Relaxed structures from a DFT study of Zr on Al's site at the antiphase boundary on (110) in RuAl (Pm-3m)

They can include metastable forms and reference structures, such as a clean host or a free molecule. Learned potentials proposed many of the starting structures, and made any amorphous part.

A guest at one site (Al65Ru66Zr), relaxed in r2SCAN:
132
Lattice="0 8.4377 0 -8.9495 0 0 -1.4916 0.5593 23.3739" pbc="T T T"
Ru -8.94 1.819 0.937
Ru -5.959 1.818 0.938
Ru -2.974 1.819 0.938
Al -7.449 3.929 0.937
Al -4.468 3.928 0.939
Al -1.483 3.929 0.938
Ru -8.941 6.036 0.94
Ru -5.957 6.036 0.94
Ru -2.975 6.036 0.94
Al -7.45 8.146 0.933
Al -4.469 8.148 0.929
Al -1.481 8.147 0.929
Al -7.449 1.828 3.048
Al -4.466 1.829 3.044
Al -1.481 1.829 3.043
Ru -8.939 3.938 3.041
Ru -5.957 3.938 3.042
Ru -2.973 3.937 3.04
Al -7.449 6.047 3.05
Al -4.466 6.045 3.05
Ru -8.94 8.156 3.031
Ru -5.955 8.156 3.032
Ru -2.974 8.155 3.023
Al -1.481 6.046 3.05
Ru -8.943 1.831 5.146
Ru -5.953 1.831 5.146
Ru -2.972 1.839 5.14
Ru -2.974 6.048 5.15
Al -7.449 8.161 5.129
Al -4.448 8.159 5.126
Al -1.499 8.158 5.124
Al -7.448 3.941 5.154
Al -4.469 3.942 5.152
Al -1.477 3.943 5.152
Ru -8.938 6.056 5.154
Ru -5.957 6.055 5.154
Al -4.446 1.836 7.232
Al -1.501 1.836 7.233
Al -7.451 1.851 7.219
Al -7.45 6.032 7.245
Al -4.463 6.043 7.246
Al -1.486 6.042 7.245
Ru -8.969 8.165 7.231
Ru -5.932 8.167 7.231
Ru -8.947 3.935 7.278
Ru -5.951 3.934 7.277
Ru -2.973 3.944 7.265
Ru -2.974 8.152 7.265
Al -7.447 3.969 9.31
Al -4.424 3.98 9.311
Al -1.522 3.978 9.311
Al -4.439 8.19 9.316
Al -1.505 8.193 9.318
Zr -7.446 8.209 9.37
Ru -2.974 1.849 9.474
Ru -8.988 1.908 9.456
Ru -5.904 1.909 9.455
Ru -8.968 6.014 9.487
Ru -5.927 6.014 9.486
Ru -2.971 6.076 9.478
Ru -7.454 2.311 11.562
Ru -4.462 2.35 11.582
Ru -1.498 2.349 11.582
Ru -7.454 6.552 11.645
Ru -4.473 6.564 11.587
Ru -1.485 6.564 11.587
Al -8.94 4.428 11.73
Al -5.969 4.429 11.728
Al -2.978 4.455 11.743
Al -2.98 8.663 11.75
Al -8.977 8.673 11.803
Al -5.93 8.673 11.805
Al -8.941 2.356 13.798
Al -5.964 2.355 13.798
Al -2.977 2.367 13.805
Ru -7.452 4.456 13.782
Ru -4.473 4.467 13.773
Ru -1.483 4.467 13.773
Al -8.956 6.578 13.823
Al -5.949 6.578 13.823
Al -2.977 6.573 13.807
Ru -7.452 8.68 13.806
Ru -4.457 8.688 13.799
Ru -1.497 8.688 13.799
Ru -7.453 2.36 15.897
Ru -4.473 2.356 15.896
Ru -1.485 2.356 15.895
Al -8.95 4.467 15.894
Al -5.956 4.467 15.894
Al -2.978 4.464 15.889
Ru -7.454 6.566 15.904
Ru -4.466 6.574 15.906
Ru -1.492 6.574 15.905
Al -8.943 8.685 15.905
Al -5.963 8.684 15.905
Al -2.978 8.689 15.914
Al -8.945 2.363 17.996
Al -5.962 2.364 17.997
Al -2.979 2.362 17.995
Ru -7.454 4.473 18.005
Ru -4.469 4.473 18.006
Ru -1.49 4.473 18.006
Al -8.946 6.582 18.001
Al -5.962 6.581 18.002
Al -2.979 6.583 18.006
Ru -7.454 8.693 18.008
Ru -4.473 8.693 18.011
Ru -1.486 8.693 18.011
Ru -7.453 2.372 20.104
Ru -4.47 2.371 20.105
Ru -1.486 2.371 20.104
Al -8.945 4.479 20.108
Al -5.96 4.479 20.108
Al -2.978 4.48 20.109
Ru -7.454 6.588 20.107
Ru -4.471 6.589 20.109
Ru -1.486 6.59 20.109
Al -8.943 8.698 20.109
Al -5.962 8.698 20.109
Al -2.978 8.698 20.109
Al -8.942 2.374 22.208
Al -5.96 2.374 22.209
Al -2.976 2.374 22.208
Ru -7.451 4.483 22.21
Ru -4.468 4.483 22.211
Ru -1.485 4.483 22.21
Al -8.942 6.593 22.212
Al -5.96 6.593 22.211
Al -2.976 6.593 22.211
Ru -7.452 8.702 22.207
Ru -4.468 8.702 22.207
Ru -1.483 8.702 22.207

A guest at one site (Al65Ru66Zr), relaxed in r2SCAN:
132
Lattice="0 8.4377 0 -8.9495 0 0 -1.4916 0.5593 23.3739" pbc="T T T"
Ru -8.942 1.813 0.926
Ru -5.955 1.813 0.926
Ru -2.974 1.813 0.912
Al -7.449 3.923 0.933
Al -4.466 3.926 0.931
Al -1.483 3.926 0.93
Ru -8.939 6.033 0.936
Ru -5.958 6.032 0.936
Ru -2.974 6.032 0.936
Al -7.449 8.144 0.933
Al -4.466 8.141 0.931
Al -1.483 8.141 0.931
Al -7.449 1.816 3.022
Al -4.44 1.816 3.011
Al -1.507 1.816 3.01
Ru -8.941 3.923 3.035
Ru -5.953 3.924 3.036
Ru -2.973 3.929 3.031
Al -7.448 6.035 3.048
Al -4.465 6.035 3.049
Al -1.481 6.035 3.049
Ru -8.941 8.146 3.035
Ru -5.954 8.145 3.036
Ru -2.974 8.14 3.032
Ru -8.987 1.816 5.09
Ru -5.911 1.817 5.09
Al -7.449 3.942 5.135
Al -4.45 3.935 5.145
Al -1.498 3.935 5.145
Al -7.449 8.124 5.138
Al -4.451 8.133 5.146
Al -1.497 8.132 5.146
Ru -2.973 1.818 5.157
Ru -8.944 6.037 5.154
Ru -5.952 6.037 5.154
Ru -2.974 6.037 5.152
Zr -7.449 1.815 7.228
Al -4.451 1.809 7.267
Al -1.498 1.81 7.267
Ru -2.976 3.912 7.285
Ru -8.98 3.979 7.279
Ru -5.92 3.98 7.279
Al -7.45 6.028 7.252
Al -4.426 6.029 7.257
Al -1.523 6.028 7.257
Ru -8.978 8.08 7.286
Ru -5.921 8.08 7.286
Ru -2.975 8.147 7.285
Al -7.448 3.961 9.342
Al -4.452 3.951 9.339
Al -1.494 3.951 9.339
Al -7.448 8.148 9.348
Al -4.45 8.166 9.338
Al -1.495 8.167 9.338
Ru -8.97 1.827 9.537
Ru -5.923 1.827 9.539
Ru -2.973 1.83 9.514
Ru -8.949 6.042 9.482
Ru -5.947 6.042 9.483
Ru -2.971 6.044 9.488
Ru -7.457 2.363 11.612
Ru -4.464 2.365 11.617
Ru -1.499 2.366 11.616
Ru -7.453 6.575 11.581
Ru -4.474 6.577 11.583
Ru -1.486 6.576 11.584
Al -8.947 4.455 11.745
Al -5.961 4.454 11.743
Al -2.979 4.464 11.75
Al -2.979 8.671 11.749
Al -8.947 8.671 11.751
Al -5.962 8.672 11.751
Al -8.944 2.383 13.816
Al -5.962 2.383 13.816
Al -2.976 2.384 13.819
Ru -7.451 4.491 13.78
Ru -4.469 4.492 13.782
Ru -1.485 4.493 13.782
Al -8.942 6.6 13.803
Al -5.962 6.601 13.801
Al -2.977 6.6 13.802
Ru -7.452 8.708 13.782
Ru -4.468 8.708 13.781
Ru -1.486 8.707 13.781
Ru -7.453 2.372 15.901
Ru -4.471 2.373 15.901
Ru -1.486 2.373 15.902
Al -8.944 4.485 15.892
Al -5.962 4.485 15.893
Al -2.978 4.485 15.893
Ru -7.453 6.592 15.896
Ru -4.471 6.592 15.895
Ru -1.487 6.592 15.896
Al -8.945 8.703 15.893
Al -5.961 8.704 15.894
Al -2.978 8.704 15.894
Al -8.945 2.376 17.997
Al -5.962 2.376 17.997
Al -2.978 2.376 17.997
Ru -7.454 4.486 18
Ru -4.471 4.486 18.001
Ru -1.486 4.487 18.001
Al -8.945 6.594 17.995
Al -5.961 6.594 17.996
Al -2.979 6.594 17.996
Ru -7.454 8.704 18.001
Ru -4.471 8.704 18.002
Ru -1.487 8.704 18.002
Ru -7.454 2.379 20.099
Ru -4.47 2.379 20.099
Ru -1.486 2.378 20.099
Al -8.944 4.487 20.103
Al -5.961 4.487 20.102
Al -2.977 4.487 20.102
Ru -7.453 6.598 20.102
Ru -4.471 6.598 20.103
Ru -1.487 6.598 20.102
Al -8.944 8.706 20.104
Al -5.961 8.706 20.102
Al -2.978 8.706 20.103
Al -8.943 2.375 22.201
Al -5.963 2.375 22.194
Al -2.973 2.375 22.195
Ru -7.451 4.485 22.203
Ru -4.468 4.485 22.203
Ru -1.484 4.485 22.203
Al -8.943 6.594 22.205
Al -5.96 6.594 22.208
Al -2.976 6.594 22.207
Ru -7.451 8.703 22.204
Ru -4.468 8.703 22.203
Ru -1.485 8.703 22.204

A guest at one site (Al65Ru66Zr), relaxed in r2SCAN:
132
Lattice="0 8.4377 0 -8.9495 0 0 -1.4916 0.5593 23.3739" pbc="T T T"
Ru -8.942 1.812 0.932
Ru -5.955 1.812 0.931
Ru -2.975 1.817 0.924
Al -7.45 3.923 0.934
Al -4.467 3.923 0.933
Al -1.482 3.923 0.933
Ru -8.943 6.031 0.932
Ru -5.956 6.031 0.931
Ru -2.974 6.027 0.924
Al -7.45 8.142 0.914
Al -4.444 8.141 0.898
Al -1.505 8.142 0.897
Al -7.449 1.828 3.038
Al -4.448 1.827 3.037
Al -1.5 1.827 3.037
Ru -8.942 3.925 3.044
Ru -5.953 3.925 3.043
Ru -2.974 3.925 3.037
Al -7.449 6.023 3.038
Al -4.448 6.024 3.037
Al -1.499 6.023 3.037
Ru -8.991 8.143 2.978
Ru -5.907 8.144 2.978
Ru -2.973 8.143 3.039
Ru -2.974 1.806 5.166
Ru -8.986 1.874 5.164
Ru -5.91 1.873 5.164
Al -7.448 3.924 5.164
Al -4.424 3.925 5.165
Al -1.525 3.924 5.165
Ru -8.987 5.979 5.164
Ru -5.911 5.98 5.164
Ru -2.973 6.048 5.165
Zr -7.449 8.144 5.155
Al -4.454 8.143 5.166
Al -1.494 8.143 5.166
Al -7.449 1.826 7.28
Al -4.453 1.816 7.282
Al -1.497 1.816 7.281
Ru -8.943 3.92 7.288
Ru -5.955 3.92 7.288
Ru -2.975 3.919 7.298
Al -7.449 6.013 7.277
Al -4.452 6.021 7.28
Al -1.497 6.02 7.28
Ru -2.975 8.139 7.299
Ru -8.978 8.138 7.352
Ru -5.922 8.138 7.353
Al -7.446 3.953 9.327
Al -4.472 3.953 9.328
Al -1.475 3.954 9.328
Al -7.449 8.174 9.358
Al -4.441 8.175 9.368
Al -1.505 8.174 9.368
Ru -8.939 1.83 9.493
Ru -5.954 1.829 9.494
Ru -2.972 1.838 9.495
Ru -8.939 6.049 9.491
Ru -2.973 6.04 9.493
Ru -5.955 6.051 9.493
Ru -7.454 2.359 11.587
Ru -4.472 2.36 11.589
Ru -1.486 2.36 11.587
Ru -7.454 6.578 11.587
Ru -4.473 6.58 11.59
Ru -1.488 6.581 11.588
Al -8.945 4.455 11.741
Al -5.962 4.455 11.742
Al -2.979 4.455 11.738
Al -8.946 8.676 11.748
Al -5.961 8.676 11.748
Al -2.978 8.678 11.756
Al -8.943 2.383 13.799
Al -5.961 2.383 13.8
Al -2.976 2.383 13.8
Ru -7.452 4.49 13.775
Ru -4.469 4.49 13.775
Ru -1.486 4.49 13.774
Al -8.944 6.6 13.8
Al -5.961 6.6 13.801
Al -2.977 6.601 13.8
Ru -7.451 8.709 13.777
Ru -4.469 8.71 13.78
Ru -1.484 8.71 13.78
Ru -7.453 2.374 15.89
Ru -4.47 2.373 15.891
Ru -1.486 2.374 15.89
Al -8.945 4.485 15.886
Al -5.961 4.485 15.888
Al -2.978 4.485 15.888
Ru -7.454 6.591 15.89
Ru -4.47 6.592 15.891
Ru -1.487 6.591 15.89
Al -8.944 8.703 15.888
Al -5.962 8.704 15.888
Al -2.977 8.704 15.889
Al -8.945 2.374 17.989
Al -5.962 2.375 17.989
Al -2.978 2.375 17.989
Ru -7.455 4.485 17.996
Ru -4.471 4.485 17.997
Ru -1.487 4.485 17.997
Al -8.945 6.594 17.989
Al -5.963 6.593 17.989
Al -2.978 6.593 17.989
Ru -7.454 8.704 17.993
Ru -4.47 8.704 17.993
Ru -1.486 8.704 17.994
Ru -7.454 2.378 20.095
Ru -4.47 2.378 20.095
Ru -1.486 2.378 20.096
Al -8.944 4.486 20.098
Al -5.963 4.486 20.1
Al -2.976 4.486 20.099
Ru -7.454 6.596 20.096
Ru -4.471 6.596 20.095
Ru -1.486 6.596 20.095
Al -8.944 8.705 20.093
Al -5.965 8.705 20.089
Al -2.974 8.705 20.089
Al -8.943 2.373 22.203
Al -5.961 2.376 22.198
Al -2.975 2.376 22.199
Ru -7.453 4.483 22.201
Ru -4.468 4.484 22.199
Ru -1.483 4.483 22.201
Al -8.943 6.594 22.203
Al -5.961 6.591 22.199
Al -2.975 6.591 22.198
Ru -7.45 8.702 22.192
Ru -4.468 8.702 22.179
Ru -1.485 8.703 22.191

A guest at one site (Al65Ru66Zr), relaxed in r2SCAN:
132
Lattice="0 8.4377 0 -8.9495 0 0 -1.4916 0.5593 23.3739" pbc="T T T"
Ru -2.974 1.802 0.946
Ru -8.989 1.87 0.946
Ru -5.907 1.87 0.945
Al -7.449 3.923 0.944
Al -4.423 3.923 0.945
Al -1.526 3.922 0.943
Ru -8.99 5.973 0.947
Ru -5.908 5.973 0.945
Ru -2.973 6.041 0.946
Zr -7.448 8.142 0.947
Al -4.453 8.141 0.944
Al -1.495 8.142 0.942
Al -7.447 1.824 3.075
Al -4.448 1.826 3.08
Al -1.498 1.827 3.08
Ru -8.94 3.923 3.059
Ru -5.954 3.923 3.059
Ru -2.973 3.923 3.067
Al -7.447 6.023 3.076
Al -4.448 6.021 3.08
Al -1.498 6.021 3.081
Ru -8.99 8.142 3.123
Ru -5.905 8.142 3.126
Ru -2.971 8.142 3.065
Ru -8.939 1.817 5.176
Ru -5.956 1.816 5.177
Ru -2.973 1.82 5.184
Al -7.448 3.924 5.177
Al -4.466 3.923 5.175
Al -1.481 3.923 5.175
Ru -8.94 6.035 5.177
Ru -5.956 6.035 5.177
Ru -2.973 6.032 5.185
Al -7.449 8.142 5.195
Al -4.444 8.142 5.212
Al -1.501 8.142 5.211
Al -7.449 1.806 7.268
Al -4.467 1.808 7.272
Al -1.481 1.807 7.272
Ru -8.941 3.917 7.294
Ru -5.957 3.917 7.295
Ru -2.974 3.917 7.293
Al -7.449 6.025 7.268
Al -4.467 6.024 7.272
Al -1.482 6.024 7.272
Ru -8.941 8.136 7.303
Ru -5.957 8.136 7.303
Ru -2.974 8.136 7.314
Al -7.447 3.952 9.327
Al -4.464 3.952 9.326
Al -1.481 3.952 9.326
Al -7.448 8.17 9.333
Al -4.467 8.171 9.339
Al -1.478 8.171 9.339
Ru -8.937 1.829 9.484
Ru -5.955 1.828 9.484
Ru -2.971 1.829 9.485
Ru -8.938 6.046 9.484
Ru -5.956 6.047 9.484
Ru -2.972 6.046 9.485
Ru -7.454 2.364 11.578
Ru -4.472 2.363 11.577
Ru -1.487 2.362 11.577
Ru -7.456 6.582 11.578
Ru -4.472 6.581 11.578
Ru -1.489 6.582 11.578
Al -8.946 4.458 11.732
Al -5.963 4.458 11.732
Al -2.979 4.457 11.732
Al -8.945 8.678 11.731
Al -5.963 8.678 11.731
Al -2.979 8.678 11.732
Al -8.944 2.384 13.789
Al -5.961 2.384 13.789
Al -2.978 2.384 13.789
Ru -7.453 4.492 13.765
Ru -4.47 4.492 13.765
Ru -1.486 4.492 13.765
Al -8.944 6.603 13.789
Al -5.962 6.603 13.789
Al -2.977 6.603 13.789
Ru -7.453 8.711 13.763
Ru -4.469 8.711 13.762
Ru -1.485 8.711 13.763
Ru -7.454 2.375 15.88
Ru -4.471 2.375 15.879
Ru -1.487 2.375 15.88
Al -8.945 4.486 15.877
Al -5.963 4.486 15.879
Al -2.978 4.486 15.879
Ru -7.454 6.593 15.88
Ru -4.471 6.593 15.879
Ru -1.487 6.593 15.88
Al -8.945 8.705 15.873
Al -5.965 8.705 15.869
Al -2.976 8.705 15.869
Al -8.946 2.375 17.981
Al -5.964 2.378 17.978
Al -2.978 2.378 17.978
Ru -7.457 4.486 17.988
Ru -4.471 4.486 17.987
Ru -1.486 4.486 17.988
Al -8.946 6.596 17.982
Al -5.964 6.593 17.978
Al -2.978 6.593 17.979
Ru -7.453 8.705 17.979
Ru -4.471 8.705 17.966
Ru -1.488 8.705 17.978
Ru -7.454 2.379 20.088
Ru -4.47 2.383 20.081
Ru -1.488 2.379 20.088
Al -8.945 4.487 20.096
Al -5.963 4.487 20.095
Al -2.976 4.487 20.095
Ru -7.452 6.597 20.088
Ru -4.471 6.593 20.081
Ru -1.488 6.598 20.088
Al -8.944 8.706 20.075
Al -5.941 8.706 20.06
Al -3 8.706 20.059
Ru -7.404 8.703 22.14
Ru -1.533 8.703 22.139
Al -8.944 2.386 22.193
Al -5.944 2.385 22.189
Al -2.992 2.385 22.19
Ru -7.449 4.484 22.204
Ru -4.468 4.484 22.195
Ru -1.487 4.484 22.204
Al -8.944 6.582 22.193
Al -5.943 6.583 22.19
Al -2.993 6.582 22.19
Ru -4.469 8.703 22.197

A guest at one site (Al65Ru66Zr), relaxed in r2SCAN:
132
Lattice="0 8.4377 0 -8.9495 0 0 -1.4916 0.5593 23.3739" pbc="T T T"
Ru -8.987 1.813 1.018
Ru -5.909 1.813 1.019
Ru -2.972 1.812 0.959
Al -7.448 3.935 0.964
Al -4.449 3.934 0.966
Al -1.499 3.934 0.967
Ru -8.942 6.031 0.954
Ru -5.953 6.031 0.955
Ru -2.973 6.032 0.961
Al -7.448 8.13 0.962
Al -4.45 8.131 0.966
Al -1.497 8.131 0.967
Al -7.448 1.814 3.088
Al -4.443 1.814 3.103
Al -1.501 1.815 3.102
Ru -8.94 3.924 3.067
Ru -5.955 3.923 3.067
Ru -2.972 3.927 3.074
Al -7.447 6.033 3.068
Al -4.466 6.033 3.068
Al -1.48 6.034 3.068
Ru -8.938 8.141 3.067
Ru -5.955 8.142 3.067
Ru -2.972 8.138 3.073
Ru -8.941 1.816 5.181
Ru -5.955 1.817 5.182
Ru -2.973 1.816 5.192
Al -7.448 3.921 5.176
Al -4.466 3.925 5.179
Al -1.481 3.925 5.179
Ru -8.937 6.035 5.172
Ru -5.958 6.035 5.173
Ru -2.973 6.035 5.173
Al -7.448 8.144 5.176
Al -4.466 8.141 5.179
Al -1.481 8.14 5.179
Al -7.449 1.806 7.268
Al -4.468 1.806 7.273
Al -1.479 1.806 7.274
Ru -8.94 3.918 7.291
Ru -5.958 3.917 7.291
Ru -2.974 3.918 7.292
Al -7.448 6.025 7.266
Al -4.466 6.025 7.265
Al -1.482 6.025 7.264
Ru -8.94 8.135 7.291
Ru -5.957 8.135 7.291
Ru -2.974 8.135 7.292
Al -7.447 3.952 9.324
Al -4.464 3.952 9.324
Al -1.481 3.952 9.324
Al -7.447 8.17 9.324
Al -4.463 8.169 9.324
Al -1.481 8.17 9.324
Ru -8.938 1.827 9.479
Ru -5.955 1.827 9.479
Ru -2.972 1.827 9.479
Ru -8.937 6.048 9.477
Ru -5.955 6.047 9.477
Ru -2.971 6.046 9.478
Ru -7.455 2.363 11.571
Ru -4.472 2.363 11.571
Ru -1.488 2.363 11.571
Ru -7.456 6.58 11.573
Ru -4.473 6.582 11.572
Ru -1.489 6.581 11.572
Al -8.947 4.458 11.726
Al -5.963 4.459 11.725
Al -2.98 4.459 11.726
Al -8.946 8.677 11.726
Al -5.963 8.676 11.726
Al -2.98 8.677 11.726
Al -8.944 2.384 13.781
Al -5.964 2.384 13.776
Al -2.975 2.384 13.776
Ru -7.454 4.493 13.759
Ru -4.47 4.493 13.758
Ru -1.487 4.493 13.759
Al -8.945 6.603 13.784
Al -5.962 6.603 13.786
Al -2.978 6.603 13.785
Ru -7.453 8.711 13.758
Ru -4.47 8.711 13.758
Ru -1.486 8.711 13.759
Ru -7.452 2.374 15.869
Ru -4.471 2.375 15.857
Ru -1.489 2.374 15.868
Al -8.946 4.484 15.874
Al -5.963 4.488 15.871
Al -2.978 4.488 15.871
Ru -7.456 6.593 15.878
Ru -4.471 6.593 15.877
Ru -1.486 6.593 15.877
Al -8.945 8.707 15.873
Al -5.963 8.703 15.871
Al -2.978 8.703 15.871
Al -5.943 2.376 17.948
Al -3 2.376 17.947
Al -8.945 2.376 17.962
Ru -7.455 4.487 17.983
Ru -4.472 4.49 17.976
Ru -1.489 4.486 17.983
Al -8.947 6.595 17.981
Al -5.964 6.595 17.982
Al -2.978 6.595 17.982
Ru -7.454 8.704 17.983
Ru -4.471 8.701 17.976
Ru -1.489 8.705 17.983
Ru -7.406 2.378 20.032
Ru -1.535 2.377 20.031
Ru -4.472 2.379 20.091
Al -8.945 4.498 20.088
Al -5.946 4.497 20.083
Al -2.994 4.497 20.084
Ru -7.451 6.597 20.096
Ru -4.471 6.597 20.088
Ru -1.49 6.597 20.095
Al -8.945 8.693 20.086
Al -5.944 8.694 20.083
Al -2.995 8.694 20.084
Zr -8.942 2.375 22.212
Al -5.949 2.375 22.213
Al -2.987 2.375 22.211
Ru -7.402 4.543 22.212
Ru -4.468 4.473 22.212
Ru -1.534 4.542 22.214
Al -8.942 6.594 22.212
Al -5.917 6.594 22.213
Al -3.018 6.593 22.21
Ru -7.402 8.645 22.21
Ru -1.533 8.645 22.212
Ru -4.467 8.715 22.212
